Relaxed point defects in MgZn2Se3 (Cc)

Each is one defect in a periodic cell, named by the atoms that it adds and removes. Nearby atoms may have rearranged, and its site needn't be the most stable one. Unless it was free, the lattice is the bulk crystal's, which may come from another functional.

Li in place of one Mg atom (LiMg7Se24Zn16, charge +1), relaxed in r2SCAN:
48
Lattice="-5.8589 6.1195 6.6437 -5.8589 -6.1195 6.6437 8.2437 6.1195 6.6473" pbc="T T T"
Mg -1.193 -1.079 3.32
Zn -0.975 3.039 3.363
Se -2.334 1.118 4.023
Se 1.212 3.145 4.394
Zn -2.115 4.679 6.366
Mg -2.27 1.199 6.562
Zn 4.762 5.025 6.649
Zn -2.367 -2.898 6.681
Zn -5.643 -0.994 6.656
Zn 1.248 3.052 6.831
Se -3.383 -0.852 7.46
Se 0.087 1.028 7.503
Se -3.608 3.201 7.455
Se -0.05 5.064 7.487
Se -6.171 -3.295 7.602
Se 3.55 3.107 7.562
Se -4.044 -4.502 7.671
Zn -3.497 3.172 9.925
Mg -3.462 -0.948 9.999
Zn 0.098 0.939 9.956
Zn -7.001 1.066 9.958
Zn 3.557 3.042 10.023
Mg 0.016 5.116 10.049
Zn 3.551 7.129 9.985
Zn -3.618 7.28 10.118
Se -8.1 -1.055 10.665
Se 2.385 1.035 10.68
Se -4.688 1.173 10.731
Se -1.166 2.954 10.738
Se -1.242 7.229 10.702
Se -1.066 -1.017 10.844
Se 2.456 5.09 10.849
Se -4.629 5.156 10.82
Se 2.314 9.063 10.804
Se -8.242 2.964 10.886
Li 2.228 0.628 13.026
Zn -1.705 2.93 13.045
Mg -4.725 1.035 13.267
Zn -4.713 5.113 13.281
Mg -1.16 7.148 13.257
Zn 2.273 9.07 13.263
Se -2.344 4.99 14.03
Se -2.297 0.922 14.145
Se -5.913 3.123 14.142
Se 1.257 7.004 14.142
Se 1.156 11.022 14.105
Zn -5.858 3.092 16.606
Mg -2.347 5.026 16.589

Li in place of one Mg atom (LiMg15Se48Zn32, charge -1), relaxed in r2SCAN:
96
Lattice="4.6665 0 -13.2892 -14.1026 0 -0.0036 -7.0513 12.2391 -0.0018" pbc="T T T"
Mg -2.377 1.044 -13.286
Zn -5.927 2.984 -13.268
Zn 1.193 3.03 -13.265
Zn -9.454 5.055 -13.273
Zn -2.374 5.1 -13.282
Mg -12.964 7.171 -13.287
Mg -5.914 7.159 -13.285
Zn -9.432 9.145 -13.281
Zn -2.412 9.187 -13.268
Zn -5.846 11.215 -13.274
Zn -12.968 11.268 -13.266
Se -7.06 1.007 -12.452
Se -10.623 3.099 -12.452
Se -7.1 5.03 -12.525
Se -0.049 5.036 -12.519
Se -10.621 11.152 -12.519
Se -3.55 11.182 -12.538
Se 0.039 1.005 -12.439
Se -3.59 3.135 -12.437
Se -10.542 7.126 -12.438
Se -3.491 7.124 -12.434
Se -14.169 9.259 -12.443
Se -7.117 9.255 -12.437
Zn -7.057 1.021 -10.027
Zn -0.006 1.021 -9.979
Zn -10.609 3.096 -10.026
Zn -3.55 3.092 -9.972
Mg -7.087 5.062 -9.981
Mg -0.024 5.076 -9.973
Zn -10.594 7.14 -9.977
Zn -3.542 7.143 -9.973
Zn -14.135 9.224 -9.981
Zn -7.071 9.214 -9.974
Mg -10.604 11.199 -9.974
Mg -3.551 11.202 -10.023
Se -4.736 1.089 -9.19
Se 2.314 1.088 -9.193
Se -8.262 7.206 -9.199
Se -1.213 7.207 -9.193
Se -8.291 2.974 -9.121
Se -1.233 2.984 -9.114
Se -11.711 5.118 -9.111
Se -4.664 5.116 -9.113
Se -11.814 9.104 -9.116
Se -4.755 9.108 -9.113
Se -15.24 11.241 -9.118
Se -8.185 11.235 -9.113
Mg -11.776 1.046 -6.654
Zn -8.248 3.028 -6.663
Mg -8.244 7.168 -6.651
Zn -15.288 11.222 -6.66
Mg -4.718 1.049 -6.647
Zn -1.187 3.022 -6.644
Zn -11.763 5.099 -6.65
Zn -4.708 5.098 -6.647
Mg -15.297 7.167 -6.648
Zn -11.767 9.149 -6.647
Zn -4.72 9.155 -6.647
Zn -8.229 11.227 -6.645
Se -9.432 5.037 -5.872
Se -2.381 5.033 -5.87
Se -12.961 11.154 -5.871
Se -5.906 11.153 -5.86
Se -9.353 1.008 -5.79
Se -2.304 1.007 -5.789
Se -12.976 3.141 -5.791
Se -5.933 3.138 -5.787
Se -12.877 7.13 -5.787
Se -5.824 7.126 -5.791
Se -16.504 9.257 -5.79
Se -9.45 9.258 -5.79
Zn -9.41 1.022 -3.319
Zn -2.291 1.021 -3.304
Zn -12.961 3.044 -3.306
Zn -5.867 3.091 -3.313
Mg -9.415 5.068 -3.319
Mg -2.353 5.063 -3.312
Zn -12.928 7.127 -3.312
Zn -5.878 7.147 -3.319
Zn -16.463 9.222 -3.315
Zn -9.402 9.223 -3.311
Mg -12.928 11.195 -3.318
Mg -5.907 11.235 -3.296
Se -7.076 1.087 -2.551
Se -10.595 7.209 -2.55
Se -3.545 7.203 -2.551
Se -0.02 1.089 -2.497
Se -10.621 2.984 -2.465
Se -3.563 2.977 -2.461
Se -14.039 5.109 -2.464
Se -6.99 5.113 -2.466
Se -14.142 9.102 -2.467
Se -7.087 9.103 -2.465
Se -17.57 11.234 -2.462
Se -10.516 11.238 -2.466
Li -14.103 1.044 -0.002
